Relaxed structures from a DFT study of an O vacancy near the interface of amorphous HfO2 on amorphous In3GaZn2O8

They can include metastable forms and reference structures, such as a clean host or a free molecule. Learned potentials proposed many of the starting structures, and made any amorphous part.

A periodic cell (Ga10Hf40In30O159Zn20, charge +1, net moment 1 μB), relaxed in r2SCAN:
259
Lattice="11 0 0 0 11 0 0 0 26.6804" pbc="T T T"
O 4.333 5.721 0.34
In 1.72 9.245 0.271
O 5.054 0 0.531
O 3.464 8.246 0.744
Ga 0.84 4.071 0.751
O 10.515 5.388 0.929
In 9.626 1.825 0.951
Zn 5.044 1.874 1.063
O 0.395 7.781 1.142
O 6.979 5.292 1.44
Zn 6.901 7.392 1.438
O 7.427 9.628 1.48
O 8.851 7.325 1.621
In 9.619 9.38 1.802
O 0.559 2.609 1.92
O 0.706 10.201 1.926
In 1.866 0.949 2.006
O 1.928 5.017 2.033
In 4.85 9.49 1.968
In 3.649 6.484 2.121
Zn 7.213 0.416 2.214
In 8.862 5.248 2.331
O 3.547 2.17 2.395
Ga 0.72 6.44 2.411
O 9.23 0.399 2.486
O 6.375 2.255 2.533
Zn 5.896 4.106 2.459
O 9.111 3.188 2.769
O 5.375 7.592 2.781
O 3.133 10.412 2.967
Zn 3.005 3.773 3.341
O 2.107 7.313 3.313
O 4.576 5 3.5
O 5.81 10.693 3.529
O 10.507 5.869 3.681
In 1.555 9.23 3.726
Zn 4.302 0.889 3.771
O 10.275 9.082 3.909
Zn 7.722 2.399 3.963
In 10.96 3.426 3.966
O 0.693 1.304 4.234
O 7.876 5.61 4.243
In 9.968 0.136 4.511
In 5.772 6.553 4.669
In 9.237 7.362 4.659
O 1.846 3.828 4.889
O 7.278 8.066 4.917
O 8.022 0.674 4.961
In 6.658 9.933 5.31
O 3.553 1.449 5.412
O 7.027 3.073 5.682
O 9.765 3.636 5.652
O 3.861 6.879 5.734
Ga 8.059 4.632 5.849
O 1.861 9.191 5.794
In 1.565 1.418 6.166
In 2.636 5.225 6.247
O 4.737 9.746 6.302
O 6.29 5.475 6.385
O 10.719 0.119 6.513
O 9.867 7.979 6.543
Ga 3.402 8.46 6.525
Ga 4.269 0.475 6.799
Zn 5.48 3.575 6.891
Zn 0.287 9.225 6.924
In 7.63 1.419 6.954
O 7.445 10.347 7.221
O 8.78 5.344 7.438
O 0.964 5.551 7.387
O 5.573 1.566 7.457
O 3.823 4.219 7.579
In 10.521 4 7.663
O 2.729 0.446 7.779
O 0.852 2.342 7.944
Ga 9.098 7.096 7.912
O 9.049 2.317 8.12
Zn 6.432 6.006 8.202
O 2.995 8.15 8.351
In 10.35 0.606 8.559
O 6.361 4.063 8.847
O 7.508 7.576 8.769
O 0.532 9.762 8.832
Zn 1.286 6.572 8.972
In 7.044 9.745 9.139
O 10.355 7.024 9.26
In 2.625 10.04 9.332
Zn 2.105 2.093 9.409
Zn 5.403 1.254 9.452
In 4.375 4.423 9.653
O 9.102 10.021 9.742
O 4.872 10.326 9.652
O 7.27 1.076 9.76
In 8.034 3.321 9.793
O 10.053 4.244 9.805
O 4.008 2.414 9.933
O 5.332 6.399 9.943
O 2.638 5.6 10.12
In 3.591 7.457 10.337
Ga 10.554 8.794 10.251
O 10.478 1.23 10.519
O 2.325 0.484 10.744
O 1.33 7.887 10.66
Ga 9.816 5.901 10.791
In 7.103 7.104 10.985
O 1.697 3.003 11.211
O 8.015 5.27 11.183
O 6.59 9.063 11.173
In 8.607 0.549 11.292
O 9.209 7.671 11.332
Ga 5.074 10.06 11.635
In 10.645 3.052 11.656
O 3.545 8.958 11.735
O 8.513 2.684 11.783
Zn 0.795 0.375 11.879
In 3.582 1.94 11.978
O 4.119 4.168 12.047
O 10.896 9.654 12.039
In 2.086 4.867 12.079
O 10.906 5.248 12.161
O 5.405 0.839 12.253
In 1.461 8.327 12.755
Zn 8.107 4.236 12.93
O 8.102 10.624 13.049
In 9.193 8.77 13.123
O 10.808 1.482 13.16
Ga 5.042 5.237 13.228
O 2.282 6.473 13.44
O 2.61 0.964 13.565
O 5.228 9.803 13.689
O 6.414 4.154 13.751
O 1.234 3.883 13.92
O 7.692 7.526 13.891
O 10.732 7.555 13.905
Zn 5.922 8.042 14.097
Hf 6.368 0.408 14.23
O 9.292 4.618 14.392
Hf 0.102 5.636 14.386
Zn 3.396 10.354 14.381
Zn 9.796 0.702 14.725
Hf 1.193 2.027 14.701
O 2.271 8.762 14.708
O 4.34 5.319 14.968
O 5.224 1.939 15.059
O 8.075 0.448 15.393
Hf 3.115 6.969 15.404
O 0.49 10.927 15.379
Zn 8.314 6.697 15.52
O 10.449 2.412 15.686
Hf 5.844 3.907 15.736
O 4.895 7.968 15.699
O 1.535 5.822 15.953
O 2.478 2.406 16.221
O 10.04 5.983 16.245
O 5.838 10.762 16.161
O 7.515 2.826 16.342
O 3.113 10.751 16.309
Hf 9.292 3.894 16.41
O 6.962 5.471 16.352
Hf 1.37 9.737 16.68
Hf 4.346 1.243 16.838
O 7.659 7.978 16.977
Hf 5.815 8.954 17.229
Hf 7.797 0.948 17.326
O 4.702 3.417 17.316
O 2.508 7.836 17.317
O 10.811 8.306 17.38
O 0.117 4.112 17.615
Hf 0.641 6.435 17.708
O 9.48 10.7 17.653
Hf 1.996 3.33 17.915
O 8.626 4.658 18.197
O 5.949 1.288 18.303
O 9.224 2.082 18.274
Hf 7.079 6.023 18.33
Hf 9.041 8.82 18.317
O 5.319 7.397 18.434
O 4.492 9.909 18.541
O 7.223 10.033 18.522
O 1.291 10.677 18.477
O 3.366 1.91 18.67
O 2.183 5.17 18.757
O 0.89 2.135 19.127
Hf 10.479 0.564 19.241
O 5.986 4.826 19.34
Hf 5.241 3.012 19.437
Hf 10.031 3.68 19.446
Hf 3.596 8.15 19.376
O 10.667 5.871 19.52
O 8.341 7.201 19.468
O 1.473 7.709 19.741
O 10.011 9.489 19.988
Hf 2.503 0.674 20.078
Hf 5.906 10.711 20.052
O 6.82 2.434 20.505
O 4.513 1.039 20.725
O 9.82 1.941 20.721
O 8.693 4.513 20.733
Hf 1.517 5.773 20.665
O 3.619 6.592 20.672
O 2.716 9.7 20.731
O 5.093 9.051 20.927
O 0.64 0.182 21.009
O 0.473 3.99 21.05
O 4.289 3.693 21.138
Hf 9.28 6.357 21.142
Hf 0.698 9.073 21.195
O 7.342 10.673 21.396
O 2.298 1.924 21.71
O 0.089 6.98 21.894
Hf 7.483 3.473 22
Hf 0.318 2.138 22.086
O 8.014 7.618 22.093
Hf 4.396 5.491 22.219
O 6.408 5.195 22.395
Hf 4.144 2.145 22.65
O 2.256 5.632 22.552
Hf 3.904 9.128 22.595
Hf 8.199 9.53 22.677
O 1.957 8.559 22.825
O 10.213 9.404 22.801
O 4.189 0.027 23.121
O 8.856 5.371 23.094
O 6.184 2.351 23.262
O 8.884 2.608 23.29
O 4.8 7.362 23.287
O 4.03 4.048 23.623
O 0.604 0.664 23.735
O 0.434 3.241 23.82
Hf 7.254 6.582 23.81
Hf 1.346 6.865 23.837
O 7.27 8.64 24.279
O 8.607 10.916 24.279
Hf 9.724 4.194 24.544
O 3.21 1.833 24.564
Hf 7.51 1.704 24.696
Hf 10.505 10.243 24.698
O 6.126 0.179 24.939
O 10.925 5.903 24.915
O 3.736 9.19 24.871
O 5.752 5.784 25.009
O 2.797 6.295 25.065
Hf 4.119 0.112 25.266
Hf 1.174 1.887 25.277
O 0.581 8.495 25.251
O 8.055 3.499 25.517
O 8.394 6.263 25.515
Hf 3.864 4.3 25.595
Hf 4.479 7.37 25.599
Hf 7.28 9.873 26.081
O 10.837 0.559 26.213
O 10.604 3.121 26.204
O 9.289 9.135 26.23
O 5.309 3.13 26.334
O 2.175 3.501 26.296
Zn 6.766 4.687 26.309
Hf 10.029 7.103 26.36
O 2.378 0.304 26.519
O 6.03 8.282 26.574
O 7.909 0.954 26.675

A periodic cell (Ga10Hf40In30O159Zn20, charge +2), relaxed in r2SCAN:
259
Lattice="11 0 0 0 11 0 0 0 26.6804" pbc="T T T"
O 4.343 5.754 0.339
In 1.72 9.263 0.279
O 5.059 0.036 0.537
O 3.471 8.276 0.737
Ga 0.839 4.091 0.755
O 10.505 5.398 0.914
In 9.639 1.84 0.955
Zn 5.03 1.906 1.085
O 0.407 7.788 1.142
O 6.993 5.322 1.428
Zn 6.904 7.41 1.446
O 7.418 9.655 1.489
O 8.856 7.35 1.626
In 9.62 9.396 1.802
O 0.58 2.624 1.931
O 0.704 10.21 1.931
In 1.869 0.957 2.002
O 1.936 5.062 1.997
In 4.851 9.52 1.962
In 3.647 6.524 2.113
Zn 7.21 0.455 2.196
In 8.873 5.257 2.326
O 3.55 2.173 2.436
Zn 5.902 4.147 2.447
Ga 0.725 6.461 2.424
O 9.235 0.409 2.471
O 6.399 2.299 2.496
O 9.134 3.2 2.761
O 5.372 7.627 2.783
O 3.124 10.42 2.971
Zn 3.001 3.82 3.292
O 2.109 7.334 3.329
O 4.578 5.035 3.481
O 5.782 10.741 3.524
O 10.501 5.893 3.674
In 1.548 9.246 3.74
Zn 4.245 0.89 3.823
Zn 7.724 2.438 3.932
O 10.271 9.091 3.919
In 10.974 3.402 3.983
O 7.868 5.611 4.233
O 0.688 1.281 4.269
In 9.942 0.14 4.499
In 9.214 7.367 4.628
In 5.742 6.578 4.667
O 1.844 3.906 4.814
O 8.006 0.719 4.903
O 7.265 8.078 4.906
In 6.645 9.953 5.254
O 3.511 1.32 5.514
O 9.751 3.651 5.644
O 6.994 3.08 5.662
Ga 8.043 4.637 5.84
O 3.827 6.888 5.754
O 1.867 9.272 5.823
In 1.545 1.161 6.217
In 2.602 5.228 6.224
O 6.279 5.482 6.353
O 4.804 9.661 6.415
O 10.668 0.04 6.524
O 9.869 7.891 6.538
Ga 3.373 8.448 6.598
Zn 5.457 3.517 6.847
Ga 4.26 0.372 6.902
In 7.636 1.448 6.906
Zn 0.251 9.164 6.922
O 7.621 10.353 7.082
O 5.594 1.457 7.489
O 3.789 4.135 7.498
O 8.743 5.267 7.481
O 0.978 5.515 7.456
In 10.55 3.953 7.648
O 2.756 0.241 7.939
O 0.846 2.229 7.917
Ga 9.13 6.998 7.907
O 9.079 2.308 8.066
Zn 6.37 5.965 8.162
O 2.907 8.072 8.384
In 10.312 0.604 8.562
O 7.504 7.549 8.744
O 6.329 4.004 8.767
O 0.373 9.705 8.863
In 7.125 9.683 8.898
Zn 1.432 6.669 8.953
Zn 2.12 1.949 9.345
O 10.345 6.972 9.287
Zn 5.448 1.155 9.523
In 4.332 4.344 9.54
In 2.433 9.783 9.52
O 7.324 1.205 9.694
In 8.006 3.314 9.752
O 10.036 4.178 9.801
O 4.007 2.321 9.882
O 5.35 6.272 9.889
O 8.954 9.94 9.855
O 5.348 10.113 9.876
O 2.703 5.617 10.123
Ga 10.444 8.735 10.288
O 10.347 1.157 10.547
O 2.225 0.45 10.713
O 1.232 7.873 10.711
Ga 9.806 5.844 10.764
In 7.115 7.045 10.879
In 3.822 7.275 10.88
O 1.583 2.931 11.13
O 8.013 5.219 11.141
In 8.46 0.556 11.302
O 9.126 7.634 11.363
In 10.541 2.999 11.625
O 3.329 9.187 11.555
O 8.414 2.683 11.845
Ga 5.071 9.96 11.775
Zn 0.714 0.384 11.879
In 3.529 1.841 11.917
In 2.001 4.79 11.934
O 5.739 8.106 11.961
O 3.984 3.927 12.114
O 10.83 9.655 12.095
O 5.405 0.812 12.206
O 10.884 5.218 12.159
In 1.473 8.362 12.729
Zn 7.89 4.246 12.926
O 3.226 6.458 12.905
O 7.813 10.435 12.888
O 10.804 1.511 13.193
In 9.209 8.752 13.162
Ga 4.49 5.069 13.426
O 2.564 0.977 13.559
O 6.218 4.579 13.776
O 10.85 7.451 13.79
O 5.095 9.908 13.781
O 1.301 3.993 13.913
Zn 5.971 8.139 13.966
O 7.78 7.629 14.063
Hf 6.346 0.439 14.211
O 9.16 4.553 14.387
Hf 10.952 5.555 14.373
Zn 3.292 10.401 14.421
O 2.336 8.661 14.619
Hf 1.232 2.111 14.672
Zn 9.882 0.727 14.816
O 5.216 1.983 15.039
O 4.16 5.251 15.238
O 8.118 0.431 15.295
O 0.561 10.929 15.4
Zn 8.243 6.687 15.609
Hf 3.207 7.076 15.583
O 10.508 2.462 15.682
O 5.038 7.962 15.654
Hf 5.819 3.941 15.771
O 1.464 6.013 15.781
O 2.499 2.406 16.219
O 9.977 5.937 16.235
O 5.911 10.821 16.19
O 7.49 2.792 16.298
O 3.139 10.718 16.346
Hf 9.244 3.853 16.44
O 6.932 5.459 16.439
Hf 1.363 9.768 16.773
Hf 4.376 1.241 16.862
O 7.68 7.967 17.058
Hf 5.861 8.965 17.235
Hf 7.801 0.908 17.276
O 2.598 7.906 17.346
O 4.722 3.406 17.355
O 10.839 8.282 17.389
O 0.145 4.143 17.581
Hf 0.597 6.361 17.643
O 9.515 10.702 17.627
Hf 2.029 3.329 17.919
O 9.231 2.103 18.215
O 8.636 4.665 18.208
O 5.983 1.299 18.318
Hf 9.074 8.826 18.349
Hf 7.084 6.044 18.401
O 5.343 7.42 18.44
O 4.545 9.937 18.541
O 7.264 10.056 18.519
O 1.29 10.706 18.512
O 3.376 1.897 18.672
O 2.182 5.213 18.678
O 0.89 2.166 19.117
Hf 10.471 0.597 19.252
Hf 10.052 3.706 19.444
O 5.993 4.839 19.393
Hf 3.651 8.198 19.44
Hf 5.266 3.016 19.471
O 10.687 5.903 19.501
O 8.369 7.221 19.509
O 1.533 7.769 19.787
O 10.031 9.534 19.996
Hf 2.511 0.719 20.126
Hf 5.928 10.747 20.054
O 6.845 2.44 20.524
Hf 1.548 5.82 20.642
O 3.656 6.572 20.64
O 4.531 1.069 20.737
O 9.82 1.982 20.701
O 8.71 4.532 20.725
O 2.737 9.764 20.765
O 5.096 9.07 20.929
O 0.635 0.228 21.018
O 0.491 4.025 21.034
O 4.294 3.705 21.148
Hf 9.31 6.367 21.172
Hf 0.72 9.112 21.218
O 7.362 10.672 21.393
O 2.301 1.962 21.738
O 0.119 7.004 21.884
Hf 7.513 3.496 22.013
Hf 0.311 2.177 22.104
O 8.042 7.627 22.11
Hf 4.414 5.512 22.227
O 6.426 5.211 22.404
O 2.275 5.669 22.532
Hf 3.919 9.167 22.63
Hf 4.163 2.178 22.675
Hf 8.216 9.541 22.688
O 1.976 8.592 22.839
O 10.231 9.416 22.806
O 4.21 0.066 23.134
O 8.874 5.373 23.088
O 6.206 2.376 23.268
O 8.924 2.621 23.287
O 4.807 7.385 23.281
O 4.042 4.075 23.632
O 0.605 0.694 23.736
O 0.456 3.277 23.828
Hf 7.271 6.595 23.82
Hf 1.363 6.886 23.837
O 7.276 8.655 24.283
O 8.624 10.928 24.276
O 3.223 1.861 24.579
Hf 9.739 4.22 24.561
Hf 7.533 1.713 24.697
Hf 10.52 10.262 24.706
O 6.143 0.199 24.944
O 10.943 5.925 24.913
O 3.762 9.22 24.87
O 5.765 5.809 25.011
O 2.811 6.316 25.058
Hf 4.136 0.143 25.284
Hf 1.187 1.906 25.283
O 0.594 8.514 25.253
O 8.058 3.516 25.505
O 8.418 6.268 25.506
Hf 3.861 4.327 25.605
Hf 4.495 7.393 25.601
Hf 7.291 9.889 26.087
O 10.855 0.572 26.218
O 10.612 3.129 26.207
O 9.297 9.152 26.233
O 2.178 3.519 26.304
Zn 6.766 4.692 26.309
O 5.3 3.161 26.353
Hf 10.043 7.119 26.364
O 2.388 0.323 26.526
O 6.04 8.303 26.578
O 7.928 0.969 26.67

A periodic cell (Ga10Hf40In30O159Zn20, charge +2), relaxed in r2SCAN:
259
Lattice="11 0 0 0 11 0 0 0 26.6804" pbc="T T T"
O 4.344 5.725 0.338
In 1.729 9.242 0.285
O 5.083 10.993 0.531
O 3.476 8.246 0.741
Ga 0.834 4.07 0.758
O 10.509 5.382 0.92
In 9.632 1.815 0.96
Zn 5.07 1.868 1.073
O 0.41 7.768 1.144
O 6.987 5.285 1.44
Zn 6.908 7.38 1.444
O 7.432 9.636 1.495
O 8.857 7.327 1.615
In 9.627 9.378 1.809
O 0.577 2.598 1.926
O 0.712 10.188 1.936
In 1.875 0.934 2
O 1.935 5.028 2.011
In 4.86 9.486 1.971
In 3.656 6.485 2.119
Zn 7.22 0.4 2.267
In 8.874 5.243 2.327
O 3.563 2.147 2.397
Ga 0.73 6.438 2.424
O 9.238 0.392 2.496
O 6.394 2.246 2.531
Zn 5.915 4.101 2.476
O 9.128 3.181 2.758
O 5.382 7.588 2.784
O 3.135 10.395 2.966
Zn 3.006 3.77 3.289
O 2.119 7.305 3.327
O 4.58 4.994 3.494
O 5.797 10.681 3.555
O 10.508 5.868 3.679
Zn 4.282 0.873 3.79
In 1.567 9.22 3.751
Zn 7.754 2.387 3.948
O 10.286 9.062 3.913
In 10.963 3.385 3.971
O 7.878 5.6 4.232
O 0.676 1.268 4.267
In 9.96 0.097 4.53
In 5.763 6.55 4.669
In 9.238 7.349 4.653
O 1.845 3.829 4.821
O 8.018 0.653 4.949
O 7.28 8.049 4.931
In 6.644 9.908 5.325
O 3.516 1.37 5.442
O 7.027 3.055 5.647
O 9.75 3.613 5.646
O 3.852 6.859 5.747
Ga 8.057 4.617 5.83
O 1.869 9.172 5.829
In 1.544 1.3 6.203
In 2.604 5.208 6.18
O 6.283 5.446 6.36
O 4.747 9.68 6.371
O 10.698 0.048 6.55
O 9.873 7.954 6.544
Ga 3.39 8.41 6.591
Ga 4.253 0.412 6.829
Zn 5.448 3.533 6.767
In 7.629 1.409 6.928
Zn 0.301 9.177 6.969
O 7.473 10.334 7.212
O 0.935 5.514 7.336
O 5.568 1.538 7.411
O 8.755 5.31 7.447
O 3.802 4.148 7.465
In 10.513 3.956 7.654
O 2.724 0.357 7.829
O 0.815 2.276 7.939
Ga 9.111 7.058 7.899
O 9.039 2.286 8.116
Zn 6.473 5.934 8.181
O 2.952 8.048 8.418
In 10.305 0.545 8.585
O 7.491 7.536 8.741
O 6.347 4.025 8.804
Zn 1.349 6.612 8.856
O 0.543 9.699 8.903
In 7.014 9.715 9.103
O 10.375 6.987 9.243
Zn 5.392 1.279 9.398
Zn 2.065 2.032 9.389
In 2.68 9.947 9.41
In 4.35 4.373 9.509
O 4.933 10.348 9.617
O 7.252 1.095 9.745
In 8.001 3.28 9.785
O 10.017 4.199 9.805
O 9.06 9.966 9.754
O 3.963 2.393 9.89
O 2.608 5.474 9.982
O 5.31 6.311 10.057
Ga 10.545 8.739 10.261
O 10.358 1.179 10.55
In 3.548 7.271 10.589
O 2.279 0.472 10.729
Ga 9.823 5.866 10.761
O 1.297 7.688 10.764
In 7.13 7.084 10.896
O 1.554 2.917 11.174
O 8.012 5.256 11.164
O 6.561 9.008 11.185
In 8.497 0.504 11.302
O 9.22 7.636 11.323
O 3.455 9.109 11.55
Ga 5.084 10.069 11.592
In 10.521 3.006 11.651
O 8.393 2.676 11.841
Zn 0.74 0.378 11.851
In 3.544 1.856 11.933
In 1.994 4.795 11.907
O 10.934 9.616 12.045
O 3.959 3.924 12.14
O 5.433 0.835 12.235
O 10.874 5.205 12.17
In 1.541 8.311 12.733
O 3.221 6.465 12.798
Zn 7.869 4.266 12.919
In 9.26 8.735 13.108
O 8.085 10.559 13.071
O 10.814 1.49 13.18
Ga 4.475 5.116 13.395
O 2.602 0.953 13.581
O 5.188 9.828 13.662
O 6.197 4.598 13.774
O 10.858 7.458 13.804
O 1.289 3.982 13.924
O 7.751 7.534 13.909
Hf 6.364 0.443 14.215
Zn 6.101 8.263 14.2
O 9.142 4.571 14.384
Hf 10.955 5.549 14.366
Zn 3.375 10.357 14.387
O 2.367 8.652 14.626
Hf 1.218 2.087 14.661
Zn 9.828 0.718 14.757
O 5.244 1.99 15.044
O 4.152 5.295 15.216
O 8.079 0.533 15.373
O 0.511 10.924 15.396
Zn 8.23 6.685 15.567
Hf 3.2 7.086 15.634
O 10.493 2.466 15.661
O 5.014 8.003 15.723
Hf 5.801 3.971 15.768
O 1.459 6.026 15.786
O 5.85 10.78 16.139
O 2.484 2.389 16.216
O 9.968 5.954 16.22
O 3.125 10.715 16.312
O 7.469 2.864 16.351
Hf 9.254 3.866 16.432
O 6.886 5.52 16.428
Hf 4.348 1.248 16.836
Hf 1.35 9.79 16.757
O 7.69 8.024 16.996
Hf 7.799 0.973 17.321
O 4.67 3.433 17.338
Hf 5.858 9.007 17.296
O 2.586 7.907 17.383
O 10.835 8.296 17.386
O 0.146 4.158 17.571
Hf 0.586 6.372 17.645
O 9.499 10.729 17.65
Hf 2.033 3.339 17.909
O 9.241 2.137 18.217
O 8.641 4.698 18.194
O 5.951 1.311 18.288
Hf 9.075 8.844 18.339
Hf 7.08 6.052 18.394
O 5.35 7.441 18.471
O 7.252 10.082 18.544
O 1.289 10.726 18.5
O 4.522 9.964 18.567
O 3.369 1.9 18.666
O 2.175 5.223 18.681
O 0.89 2.187 19.117
Hf 10.476 0.611 19.255
Hf 10.056 3.727 19.442
O 5.995 4.831 19.37
Hf 5.245 3.02 19.456
O 10.681 5.91 19.502
O 8.364 7.241 19.491
Hf 3.635 8.21 19.455
O 1.522 7.775 19.802
O 10.035 9.54 19.992
Hf 2.507 0.724 20.125
Hf 5.925 10.768 20.087
O 6.833 2.418 20.497
Hf 1.542 5.825 20.648
O 3.653 6.583 20.648
O 4.517 1.083 20.742
O 9.813 1.994 20.698
O 8.693 4.541 20.711
O 2.728 9.769 20.772
O 5.096 9.09 20.946
O 0.631 0.235 21.018
O 0.478 4.035 21.041
O 4.293 3.71 21.142
Hf 9.3 6.373 21.169
Hf 0.711 9.116 21.228
O 7.356 10.689 21.424
O 2.292 1.97 21.738
O 0.11 7.002 21.889
Hf 7.507 3.477 21.992
Hf 0.302 2.182 22.107
O 8.027 7.625 22.104
Hf 4.415 5.511 22.23
O 6.427 5.196 22.399
O 2.273 5.665 22.533
Hf 3.915 9.161 22.642
Hf 4.153 2.179 22.677
Hf 8.209 9.535 22.7
O 1.973 8.585 22.845
O 10.225 9.409 22.811
O 4.194 0.065 23.137
O 8.879 5.376 23.081
O 6.202 2.366 23.25
O 8.919 2.619 23.274
O 4.813 7.377 23.282
O 4.04 4.071 23.63
O 0.597 0.689 23.737
O 0.451 3.273 23.832
Hf 7.271 6.582 23.82
Hf 1.361 6.877 23.844
O 7.28 8.643 24.293
O 8.626 10.922 24.28
O 3.223 1.862 24.586
Hf 9.731 4.218 24.561
Hf 7.53 1.705 24.689
Hf 10.518 10.252 24.715
O 6.141 0.192 24.935
O 10.944 5.915 24.919
O 3.772 9.208 24.873
O 5.768 5.796 25.012
O 2.813 6.306 25.059
Hf 4.136 0.135 25.284
Hf 1.18 1.898 25.284
O 0.595 8.504 25.258
O 8.049 3.508 25.494
O 8.422 6.244 25.504
Hf 3.861 4.302 25.607
Hf 4.498 7.375 25.607
Hf 7.284 9.888 26.1
O 10.859 0.558 26.226
O 10.601 3.115 26.207
O 9.296 9.142 26.236
O 5.305 3.132 26.342
O 2.171 3.511 26.302
Zn 6.759 4.674 26.314
Hf 10.04 7.109 26.368
O 2.394 0.303 26.526
O 6.044 8.284 26.587
O 7.928 0.96 26.662
